Relaxed structures: Pbam PbZrO3(001) on Fm-3m MgO(100)

1 cell of PbZrO3(001) on 8 of MgO(100), with [100] along [011]; the film is strained by +0.6% and +0.3% in the plane and −0.1% along its normal. The learned potential PET-MAD placed the film on the substrate, for up to three pairs of terminations. DFT then relaxed up to 6 Å on each side of the interface, with the rest of the substrate held and the rest of the film rigid, and the same atoms of each slab alone.

The interface (72 Mg, 144 O, 24 Pb and 24 Zr atoms), relaxed in r2SCAN+rVV10:
264
Lattice="5.9181 0 0 0 11.8363 0 0 0 56" pbc="T T F"
Mg 2.956 0 7.192
Mg 5.915 0 7.192
O 1.477 1.479 7.176
O 4.436 1.479 7.176
Mg 2.956 2.959 7.192
Mg 5.915 2.959 7.192
O 1.477 4.438 7.176
O 4.436 4.438 7.176
Mg 2.956 5.918 7.192
Mg 5.915 5.918 7.192
O 1.477 7.397 7.176
O 4.436 7.397 7.176
Mg 2.956 8.877 7.192
Mg 5.915 8.877 7.192
O 1.477 10.357 7.176
O 4.436 10.357 7.176
O 2.956 0 9.299
O 5.915 0 9.299
Mg 1.477 1.479 9.28
Mg 4.436 1.479 9.28
O 2.956 2.959 9.299
O 5.915 2.959 9.299
Mg 1.477 4.439 9.28
Mg 4.436 4.439 9.28
O 2.956 5.918 9.299
O 5.915 5.918 9.299
Mg 1.477 7.397 9.28
Mg 4.436 7.397 9.28
O 2.956 8.877 9.299
O 5.915 8.877 9.299
Mg 1.477 10.357 9.28
Mg 4.436 10.357 9.28
Mg 2.957 0 11.374
Mg 5.916 0 11.374
O 1.478 1.479 11.392
O 4.437 1.479 11.392
Mg 2.957 2.959 11.374
Mg 5.916 2.959 11.374
O 1.478 4.438 11.392
O 4.437 4.438 11.392
Mg 2.957 5.918 11.374
Mg 5.916 5.918 11.374
O 1.478 7.397 11.392
O 4.437 7.397 11.392
Mg 2.957 8.877 11.374
Mg 5.916 8.877 11.374
O 1.478 10.356 11.392
O 4.437 10.356 11.392
O 0 0 13.475
O 2.959 0 13.475
Mg 1.48 1.48 13.475
Mg 4.439 1.48 13.475
O 0 2.959 13.475
O 2.959 2.959 13.475
Mg 1.48 4.439 13.475
Mg 4.439 4.439 13.475
O 0 5.918 13.475
O 2.959 5.918 13.475
Mg 1.48 7.398 13.475
Mg 4.439 7.398 13.475
O 0 8.877 13.475
O 2.959 8.877 13.475
Mg 1.48 10.357 13.475
Mg 4.439 10.357 13.475
Mg 0 0 15.567
Mg 2.959 0 15.567
O 1.48 1.48 15.567
O 4.439 1.48 15.567
Mg 0 2.959 15.567
Mg 2.959 2.959 15.567
O 1.48 4.439 15.567
O 4.439 4.439 15.567
Mg 0 5.918 15.567
Mg 2.959 5.918 15.567
O 1.48 7.398 15.567
O 4.439 7.398 15.567
Mg 0 8.877 15.567
Mg 2.959 8.877 15.567
O 1.48 10.357 15.567
O 4.439 10.357 15.567
O 0 0 17.659
O 2.959 0 17.659
Mg 1.48 1.48 17.659
Mg 4.439 1.48 17.659
O 0 2.959 17.659
O 2.959 2.959 17.659
Mg 1.48 4.439 17.659
Mg 4.439 4.439 17.659
O 0 5.918 17.659
O 2.959 5.918 17.659
Mg 1.48 7.398 17.659
Mg 4.439 7.398 17.659
O 0 8.877 17.659
O 2.959 8.877 17.659
Mg 1.48 10.357 17.659
Mg 4.439 10.357 17.659
Mg 0 0 19.757
Mg 2.96 0 19.757
O 1.48 1.481 19.758
O 4.439 1.482 19.754
Mg 0.001 2.962 19.758
Mg 2.958 2.962 19.759
O 1.48 4.442 19.756
O 4.438 4.441 19.761
Mg 0 5.918 19.76
Mg 2.959 5.918 19.76
O 1.48 7.396 19.761
O 4.439 7.395 19.756
Mg -0.001 8.875 19.758
Mg 2.96 8.875 19.758
O 1.48 10.355 19.754
O 4.439 10.356 19.758
Mg 1.48 1.481 21.839
Mg 4.439 4.44 21.846
Mg 1.478 7.398 21.845
Mg 4.441 10.356 21.839
O 0.001 0 21.854
O 2.961 0.001 21.855
Mg 4.439 1.486 21.86
O 0.003 2.965 21.859
O 2.957 2.965 21.861
Mg 1.479 4.444 21.871
O 0 5.919 21.873
O 2.958 5.919 21.873
Mg 4.44 7.393 21.871
O 2.962 8.872 21.858
O 5.917 8.872 21.861
Mg 1.48 10.351 21.86
O 4.442 1.499 23.86
O 1.479 4.444 23.884
O 4.438 7.393 23.884
O 1.483 10.339 23.859
Mg 2.961 0.006 23.967
Mg 0.016 2.948 23.978
Mg 2.944 2.944 23.987
Mg 2.957 5.914 24.009
Mg 5.917 5.924 24.02
Mg 2.978 8.894 23.972
Mg 5.904 8.89 23.994
Mg 0.001 11.83 23.964
O 1.48 1.484 24.077
O 4.436 4.427 24.113
O 1.479 7.412 24.118
O 4.442 10.353 24.077
O 2.971 0.026 26.057
O 0.011 11.811 26.052
O 0.069 2.994 26.199
O 2.906 2.982 26.245
O 2.934 5.897 26.187
O 5.903 5.93 26.184
O 3.031 8.862 26.188
Zr 1.441 1.358 26.316
Zr 4.446 4.322 26.29
Zr 1.539 7.526 26.29
O 5.869 8.843 26.256
Zr 4.404 10.473 26.32
Pb 1.504 4.538 27.707
Pb 4.604 7.295 27.783
O 1.596 1.203 28.332
O 4.442 4.68 28.287
O 1.357 7.161 28.285
O 4.558 10.639 28.334
Pb 4.118 1.47 28.597
Pb 1.162 10.378 28.603
O 2.885 2.982 30.046
O 5.831 8.852 30.045
O 2.753 9.005 30.245
O 5.716 2.833 30.259
Zr 1.367 1.602 30.38
Zr 4.387 4.476 30.351
Zr 1.431 7.362 30.357
Zr 4.323 10.243 30.382
O 3.224 0.206 30.503
O 0.267 11.633 30.505
O 2.814 5.873 30.666
O 5.77 5.973 30.685
Pb 4.141 1.42 32.418
O 1.739 1.828 32.42
O 4.107 4.101 32.419
Pb 1.706 4.506 32.419
Pb 4.668 7.339 32.42
O 1.148 7.743 32.421
O 4.7 10.017 32.42
Pb 1.183 10.427 32.421
O 3.096 0.129 34.207
O 2.751 5.797 34.211
O 5.708 6.048 34.213
O 0.139 11.715 34.21
Zr 1.385 1.492 34.469
Zr 4.462 4.434 34.469
Zr 1.504 7.411 34.468
Zr 4.344 10.354 34.469
O 5.877 2.959 34.645
O 2.925 8.882 34.649
O 2.92 2.965 34.846
O 5.884 8.882 34.847
O 1.601 1.118 36.511
Pb 4.101 1.52 36.513
Pb 1.748 4.414 36.511
O 4.245 4.806 36.511
O 1.288 7.04 36.511
Pb 4.707 7.433 36.511
Pb 1.143 10.326 36.511
O 4.562 10.726 36.512
O 2.92 2.966 38.178
O 5.882 8.88 38.176
O 5.876 2.957 38.375
O 2.922 8.884 38.377
Zr 1.384 1.492 38.553
Zr 4.463 4.435 38.554
Zr 1.504 7.411 38.554
Zr 4.345 10.353 38.554
O 3.096 0.129 38.815
O 2.754 5.801 38.812
O 5.713 6.045 38.813
O 0.137 11.716 38.815
Pb 4.141 1.42 40.601
O 1.739 1.828 40.603
O 4.107 4.101 40.602
Pb 1.706 4.506 40.602
Pb 4.668 7.339 40.603
O 1.148 7.743 40.604
O 4.7 10.017 40.603
Pb 1.183 10.427 40.604
O 3.096 0.129 42.39
O 2.751 5.797 42.394
O 5.708 6.048 42.396
O 0.139 11.715 42.393
Zr 1.385 1.492 42.652
Zr 4.462 4.434 42.652
Zr 1.504 7.411 42.651
Zr 4.344 10.354 42.652
O 5.877 2.959 42.827
O 2.925 8.882 42.832
O 2.92 2.965 43.029
O 5.884 8.882 43.03
O 1.589 1.11 44.698
Pb 4.082 1.525 44.69
Pb 1.76 4.414 44.678
O 4.258 4.807 44.698
O 1.304 7.035 44.697
Pb 4.718 7.442 44.676
Pb 1.125 10.327 44.689
O 4.553 10.732 44.698
O 2.908 2.971 46.228
O 5.872 8.871 46.226
O 5.865 2.945 46.69
O 2.92 8.887 46.687
Zr 1.405 1.478 46.756
Zr 4.435 4.449 46.757
Zr 1.478 7.398 46.756
Zr 4.367 10.367 46.757
O 3.249 0.249 47.031
O 2.617 5.696 47.037
O 5.579 6.145 47.042
O 0.291 11.591 47.032
O 1.858 2.01 48.715
O 3.982 3.908 48.714
O 1.025 7.941 48.714
O 4.815 9.834 48.716
Pb 4.051 1.603 48.834
Pb 1.791 4.32 48.826
Pb 4.752 7.524 48.825
Pb 1.087 10.244 48.843

The strained slab of Pbam PbZrO3(001) alone (72 O, 24 Pb and 24 Zr atoms), relaxed in r2SCAN+rVV10:
120
Lattice="5.9181 0 0 0 11.8363 0 0 0 36" pbc="T T F"
O 2.905 5.9 6.572
O 5.863 5.953 6.579
O 2.977 0.135 6.785
O 0.027 11.711 6.772
O 5.713 2.878 6.894
Zr 4.434 4.609 6.949
Zr 1.478 7.242 6.946
O 2.762 8.973 6.892
Zr 1.339 1.497 6.964
Zr 4.304 10.37 6.959
O 2.848 2.996 7.16
O 5.81 8.852 7.156
Pb 1.298 10.289 8.441
Pb 4.24 1.58 8.47
O 1.356 1.286 8.888
O 4.338 4.773 8.895
O 1.377 7.077 8.894
O 4.321 10.557 8.887
Pb 1.695 4.306 9.046
Pb 4.659 7.569 9.009
O 2.95 2.95 10.552
O 5.9 8.888 10.559
O 0.07 3.062 10.838
O 3.023 8.793 10.845
Zr 1.415 1.46 10.971
Zr 4.47 4.407 10.976
Zr 1.507 7.452 10.973
Zr 4.375 10.387 10.971
O 2.69 5.749 11.161
O 5.66 6.088 11.176
O 3.022 0.071 11.267
O 0.062 11.779 11.27
Pb 4.135 1.423 13.001
O 1.733 1.831 13.003
O 4.101 4.104 13.002
Pb 1.7 4.509 13.002
Pb 4.662 7.342 13.003
O 1.142 7.747 13.004
O 4.694 10.02 13.003
Pb 1.177 10.43 13.004
O 3.09 0.132 14.79
O 2.745 5.8 14.793
O 5.702 6.051 14.796
O 0.133 11.718 14.793
Zr 1.379 1.495 15.052
Zr 4.456 4.437 15.052
Zr 1.498 7.414 15.051
Zr 4.338 10.357 15.052
O 5.871 2.962 15.227
O 2.919 8.886 15.232
O 2.914 2.968 15.429
O 5.878 8.885 15.43
O 1.595 1.121 17.094
Pb 4.095 1.524 17.096
Pb 1.742 4.417 17.093
O 4.239 4.809 17.094
O 1.282 7.044 17.094
Pb 4.701 7.436 17.093
Pb 1.137 10.329 17.094
O 4.556 10.729 17.095
O 2.914 2.969 18.761
O 5.876 8.883 18.759
O 5.87 2.96 18.958
O 2.916 8.887 18.96
Zr 1.378 1.495 19.136
Zr 4.456 4.438 19.137
Zr 1.498 7.414 19.137
Zr 4.338 10.356 19.137
O 3.09 0.132 19.397
O 2.748 5.804 19.395
O 5.707 6.048 19.396
O 0.131 11.719 19.398
Pb 4.135 1.423 21.184
O 1.733 1.831 21.186
O 4.101 4.104 21.185
Pb 1.7 4.509 21.185
Pb 4.662 7.342 21.186
O 1.142 7.747 21.186
O 4.694 10.02 21.186
Pb 1.177 10.43 21.187
O 3.09 0.132 22.973
O 2.745 5.8 22.976
O 5.702 6.051 22.979
O 0.133 11.718 22.975
Zr 1.379 1.495 23.235
Zr 4.456 4.437 23.235
Zr 1.498 7.414 23.234
Zr 4.338 10.357 23.235
O 5.871 2.962 23.41
O 2.919 8.886 23.415
O 2.914 2.968 23.612
O 5.878 8.885 23.613
O 1.583 1.113 25.28
Pb 4.076 1.528 25.273
Pb 1.754 4.418 25.261
O 4.252 4.81 25.281
O 1.298 7.038 25.28
Pb 4.712 7.445 25.259
Pb 1.119 10.33 25.272
O 4.546 10.736 25.28
O 2.902 2.974 26.811
O 5.866 8.874 26.809
Zr 1.399 1.481 27.339
O 5.859 2.948 27.273
Zr 4.429 4.452 27.34
Zr 1.472 7.401 27.339
O 2.914 8.89 27.27
Zr 4.361 10.371 27.339
O 3.243 0.252 27.614
O 2.611 5.699 27.62
O 5.573 6.149 27.625
O 0.285 11.594 27.615
O 1.853 2.013 29.298
O 3.976 3.911 29.297
O 1.019 7.944 29.297
O 4.809 9.837 29.299
Pb 4.045 1.606 29.417
Pb 1.785 4.323 29.409
Pb 4.746 7.527 29.408
Pb 1.081 10.248 29.426

The interface (72 Mg, 144 O, 24 Pb and 24 Zr atoms), relaxed in r2SCAN+rVV10:
264
Lattice="5.9181 0 0 0 11.8363 0 0 0 56" pbc="T T F"
Mg 2.956 0 7.249
Mg 5.915 0 7.249
O 1.477 1.479 7.233
O 4.436 1.479 7.233
Mg 2.956 2.959 7.249
Mg 5.915 2.959 7.249
O 1.477 4.438 7.233
O 4.436 4.438 7.233
Mg 2.956 5.918 7.249
Mg 5.915 5.918 7.249
O 1.477 7.397 7.233
O 4.436 7.397 7.233
Mg 2.956 8.877 7.249
Mg 5.915 8.877 7.249
O 1.477 10.357 7.233
O 4.436 10.357 7.233
Mg 1.477 1.479 9.337
Mg 4.436 1.479 9.337
Mg 1.477 4.439 9.337
Mg 4.436 4.439 9.337
Mg 1.477 7.397 9.337
Mg 4.436 7.397 9.337
Mg 1.477 10.357 9.337
Mg 4.436 10.357 9.337
O 2.956 0 9.356
O 5.915 0 9.356
O 2.956 2.959 9.356
O 5.915 2.959 9.356
O 2.956 5.918 9.356
O 5.915 5.918 9.356
O 2.956 8.877 9.356
O 5.915 8.877 9.356
Mg 2.957 0 11.432
Mg 5.916 0 11.432
O 1.478 1.479 11.449
O 4.437 1.479 11.449
Mg 2.957 2.959 11.432
Mg 5.916 2.959 11.432
O 1.478 4.438 11.449
O 4.437 4.438 11.449
Mg 2.957 5.918 11.432
Mg 5.916 5.918 11.432
O 1.478 7.397 11.449
O 4.437 7.397 11.449
Mg 2.957 8.877 11.432
Mg 5.916 8.877 11.432
O 1.478 10.356 11.449
O 4.437 10.356 11.449
O 0 0 13.532
O 2.959 0 13.532
Mg 1.48 1.48 13.532
Mg 4.439 1.48 13.532
O 0 2.959 13.532
O 2.959 2.959 13.532
Mg 1.48 4.439 13.532
Mg 4.439 4.439 13.532
O 0 5.918 13.532
O 2.959 5.918 13.532
Mg 1.48 7.398 13.532
Mg 4.439 7.398 13.532
O 0 8.877 13.532
O 2.959 8.877 13.532
Mg 1.48 10.357 13.532
Mg 4.439 10.357 13.532
Mg 0 0 15.624
Mg 2.959 0 15.624
O 1.48 1.48 15.624
O 4.439 1.48 15.624
Mg 0 2.959 15.624
Mg 2.959 2.959 15.624
O 1.48 4.439 15.624
O 4.439 4.439 15.624
Mg 0 5.918 15.624
Mg 2.959 5.918 15.624
O 1.48 7.398 15.624
O 4.439 7.398 15.624
Mg 0 8.877 15.624
Mg 2.959 8.877 15.624
O 1.48 10.357 15.624
O 4.439 10.357 15.624
O 0 0 17.716
O 2.959 0 17.716
Mg 1.48 1.48 17.716
Mg 4.439 1.48 17.716
O 0 2.959 17.716
O 2.959 2.959 17.716
Mg 1.48 4.439 17.716
Mg 4.439 4.439 17.716
O 0 5.918 17.716
O 2.959 5.918 17.716
Mg 1.48 7.398 17.716
Mg 4.439 7.398 17.716
O 0 8.877 17.716
O 2.959 8.877 17.716
Mg 1.48 10.357 17.716
Mg 4.439 10.357 17.716
Mg 2.958 0 19.815
Mg 5.917 0 19.815
O 1.479 1.48 19.812
O 4.438 1.48 19.817
Mg 0 2.959 19.816
Mg 2.959 2.959 19.817
O 1.481 4.438 19.817
O 4.44 4.438 19.812
Mg 0.001 5.918 19.815
Mg 2.961 5.918 19.815
O 1.481 7.398 19.812
O 4.44 7.398 19.816
Mg 0 8.877 19.817
Mg 2.959 8.877 19.816
O 1.479 10.356 19.816
O 4.438 10.356 19.812
O 2.955 0.002 21.916
Mg 1.477 1.477 21.923
Mg 4.436 1.477 21.899
O 0.001 2.959 21.921
O 2.959 2.959 21.926
Mg 1.483 4.442 21.898
Mg 4.442 4.441 21.923
O 0.004 5.919 21.916
O 2.964 5.917 21.916
Mg 1.483 7.395 21.923
Mg 4.442 7.395 21.898
O 0 8.877 21.925
O 2.96 8.877 21.92
Mg 1.478 10.36 21.898
Mg 4.436 10.36 21.923
O 5.915 11.835 21.916
O 1.468 1.469 23.927
O 4.451 4.449 23.927
O 1.493 7.387 23.926
O 4.427 10.368 23.926
Mg 0.001 2.96 24.035
Mg 0.011 5.928 24.049
Mg 2.971 5.909 24.049
Mg 2.96 8.876 24.034
Mg 5.908 11.826 24.049
Mg 2.948 0.01 24.05
Mg 2.959 2.959 24.054
Mg 0 8.878 24.051
O 4.437 1.462 24.157
O 1.484 4.457 24.157
O 4.442 7.38 24.155
O 1.477 10.374 24.156
O 2.958 2.958 26.136
O 5.915 8.882 26.128
O 0.002 2.959 26.166
O 2.961 8.877 26.165
O 2.9 0.041 26.359
Zr 4.474 1.524 26.35
Zr 1.446 4.401 26.351
O 3.023 5.874 26.364
O 0.059 5.96 26.355
Zr 4.413 7.444 26.352
Zr 1.515 10.306 26.351
O 5.86 11.795 26.365
Pb 1.748 1.444 28.205
Pb 4.168 4.485 28.217
Pb 4.709 10.403 28.22
Pb 1.215 7.359 28.253
O 4.166 1.789 28.351
O 1.751 4.123 28.352
O 4.717 7.711 28.354
O 1.205 10.038 28.353
O 2.767 0.142 30.125
O 3.15 5.775 30.117
O 0.196 6.064 30.124
O 5.725 11.691 30.123
Zr 4.496 1.472 30.403
Zr 1.421 4.442 30.407
Zr 4.377 7.391 30.407
Zr 1.537 10.369 30.404
O 5.917 2.959 30.533
O 2.949 8.87 30.526
O 2.96 2.959 30.77
O 5.913 8.879 30.769
O 4.281 1.117 32.434
Pb 1.782 1.51 32.434
Pb 4.136 4.403 32.434
O 1.637 4.803 32.435
O 4.594 7.032 32.434
Pb 1.177 7.434 32.436
Pb 4.742 10.327 32.434
O 1.321 10.719 32.434
O 2.957 2.957 34.099
O 5.913 8.879 34.101
O 5.916 2.961 34.3
O 2.952 8.87 34.298
Zr 4.498 1.488 34.477
Zr 1.42 4.43 34.477
Zr 4.378 7.405 34.476
Zr 1.538 10.348 34.477
O 2.788 0.121 34.736
O 3.131 5.793 34.738
O 0.172 6.042 34.737
O 5.748 11.714 34.735
Pb 1.744 1.416 36.526
O 4.142 1.82 36.527
O 1.775 4.094 36.526
Pb 4.176 4.504 36.527
Pb 1.216 7.333 36.524
O 4.733 7.741 36.526
O 1.183 10.015 36.525
Pb 4.7 10.419 36.525
O 2.784 0.125 38.319
O 3.132 5.792 38.316
O 0.172 6.042 38.313
O 5.744 11.71 38.316
Zr 4.498 1.488 38.574
Zr 1.419 4.431 38.575
Zr 4.379 7.405 38.575
Zr 1.537 10.347 38.575
O 0 2.959 38.755
O 2.953 8.872 38.751
O 2.96 2.959 38.953
O 5.913 8.879 38.952
O 4.281 1.117 40.617
Pb 1.782 1.51 40.617
Pb 4.136 4.403 40.617
O 1.637 4.803 40.618
O 4.594 7.032 40.617
Pb 1.177 7.434 40.619
Pb 4.742 10.327 40.617
O 1.321 10.719 40.617
O 2.957 2.957 42.282
O 5.913 8.879 42.284
O 5.916 2.961 42.483
O 2.952 8.87 42.481
Zr 4.498 1.488 42.66
Zr 1.42 4.43 42.66
Zr 4.378 7.405 42.659
Zr 1.538 10.348 42.66
O 2.788 0.121 42.919
O 3.131 5.793 42.921
O 0.172 6.042 42.92
O 5.748 11.714 42.918
Pb 1.76 1.408 44.703
O 4.126 1.778 44.712
O 1.795 4.153 44.717
Pb 4.164 4.506 44.694
Pb 1.202 7.332 44.693
O 4.751 7.678 44.716
O 1.163 10.056 44.712
Pb 4.715 10.432 44.703
O 2.631 0.203 46.553
O 3.33 5.665 46.59
O 0.37 6.165 46.586
O 5.585 11.623 46.559
Zr 4.476 1.537 46.79
Zr 1.437 4.377 46.795
Zr 4.398 7.457 46.794
Zr 1.519 10.297 46.789
O 5.889 2.985 46.943
O 2.934 8.85 46.94
O 2.928 2.928 47.117
O 5.892 8.898 47.118
O 4.192 0.954 48.754
Pb 1.943 1.248 48.786
Pb 3.991 4.681 48.763
O 1.722 4.952 48.758
O 4.686 6.883 48.758
Pb 1.032 7.155 48.763
Pb 4.902 10.589 48.777
O 1.239 10.884 48.752

The strained slab of Pbam PbZrO3(001) alone (72 O, 24 Pb and 24 Zr atoms), relaxed in r2SCAN+rVV10:
120
Lattice="5.9181 0 0 0 11.8363 0 0 0 35.84" pbc="T T F"
O 2.96 2.955 6.529
O 0.003 8.874 6.529
O 0.003 2.959 6.654
O 2.962 8.878 6.654
Zr 4.436 1.605 6.935
Zr 1.489 4.314 6.937
Zr 4.445 7.522 6.936
Zr 1.473 10.23 6.936
O 2.892 0.018 7.118
O 0.072 5.936 7.119
O 3.032 5.895 7.114
O 5.851 11.814 7.114
Pb 1.608 1.279 8.728
Pb 4.319 4.642 8.732
Pb 1.353 7.197 8.735
Pb 4.56 10.56 8.728
O 4.273 1.83 8.861
O 1.651 4.083 8.862
O 4.609 7.749 8.862
O 1.313 10.002 8.861
O 2.83 0.088 10.599
O 3.092 5.827 10.598
O 0.132 6.007 10.597
O 5.789 11.746 10.6
Zr 4.498 1.498 10.928
Zr 1.427 4.421 10.929
Zr 4.382 7.416 10.929
Zr 1.536 10.339 10.927
O 0.003 2.959 11.157
O 2.956 8.874 11.157
O 2.962 2.958 11.291
O 5.916 8.878 11.29
O 4.284 1.117 12.955
Pb 1.785 1.509 12.954
Pb 4.139 4.402 12.955
O 1.64 4.803 12.955
O 4.597 7.031 12.955
Pb 1.179 7.433 12.956
Pb 4.745 10.327 12.954
O 1.323 10.718 12.955
O 2.96 2.956 14.619
O 5.916 8.879 14.622
O 0 2.961 14.821
O 2.954 8.87 14.819
Zr 4.5 1.487 14.998
Zr 1.423 4.43 14.998
Zr 4.38 7.404 14.997
Zr 1.541 10.348 14.998
O 2.791 0.121 15.257
O 3.133 5.792 15.258
O 0.174 6.041 15.258
O 5.75 11.714 15.256
Pb 1.747 1.416 17.047
O 4.144 1.82 17.047
O 1.778 4.094 17.047
Pb 4.179 4.503 17.048
Pb 1.219 7.332 17.045
O 4.736 7.741 17.046
O 1.185 10.014 17.046
Pb 4.702 10.419 17.046
O 2.787 0.125 18.84
O 3.135 5.791 18.836
O 0.174 6.042 18.834
O 5.747 11.71 18.837
Zr 4.5 1.488 19.095
Zr 1.422 4.43 19.096
Zr 4.382 7.405 19.096
Zr 1.54 10.347 19.095
O 0.003 2.959 19.276
O 2.955 8.871 19.271
O 2.962 2.958 19.474
O 5.916 8.878 19.473
O 4.284 1.117 21.138
Pb 1.785 1.509 21.137
Pb 4.139 4.402 21.138
O 1.64 4.803 21.138
O 4.597 7.031 21.138
Pb 1.179 7.433 21.139
Pb 4.745 10.327 21.137
O 1.323 10.718 21.138
O 2.96 2.956 22.802
O 5.916 8.879 22.805
O 0 2.961 23.004
O 2.954 8.87 23.002
Zr 4.5 1.487 23.181
Zr 1.423 4.43 23.181
Zr 4.38 7.404 23.18
Zr 1.541 10.348 23.181
O 2.791 0.121 23.44
O 3.133 5.792 23.442
O 0.174 6.041 23.441
O 5.75 11.714 23.439
Pb 1.763 1.407 25.224
O 4.129 1.777 25.233
O 1.798 4.153 25.238
Pb 4.166 4.506 25.214
Pb 1.204 7.332 25.213
O 4.754 7.678 25.237
O 1.166 10.056 25.233
Pb 4.718 10.432 25.224
O 2.634 0.203 27.074
O 3.333 5.664 27.111
O 0.372 6.164 27.106
O 5.588 11.623 27.08
Zr 4.478 1.537 27.311
Zr 1.44 4.377 27.316
Zr 4.401 7.457 27.315
Zr 1.522 10.297 27.31
O 5.892 2.985 27.463
O 2.936 8.849 27.461
O 2.93 2.928 27.638
O 5.894 8.898 27.638
O 4.194 0.954 29.274
Pb 1.945 1.247 29.307
Pb 3.993 4.681 29.283
O 1.725 4.951 29.279
O 4.689 6.882 29.279
Pb 1.034 7.154 29.284
Pb 4.905 10.589 29.298
O 1.241 10.883 29.273
